Relaxed surfaces of ScTe2 (P-3m1)

Miller indices refer to the conventional cell with roughly a = 4.0 Å, c = 6.6 Å. A slab's termination, or an adsorbate's site, needn't be the most stable one. Unless it was free, the lattice is the bulk crystal's, which may come from another functional.

A (0001) slab (2 Sc and 4 Te atoms), relaxed in r2SCAN+D4:
6
Lattice="4.0071 0 0 -2.0035 3.4702 0 0 0 24.9369" pbc="T T F"
Te 2.004 1.157 7.453
Sc 0 0 9.176
Te 0 2.313 10.944
Te 2.004 1.157 13.993
Sc 0 0 15.761
Te 0 2.313 17.484
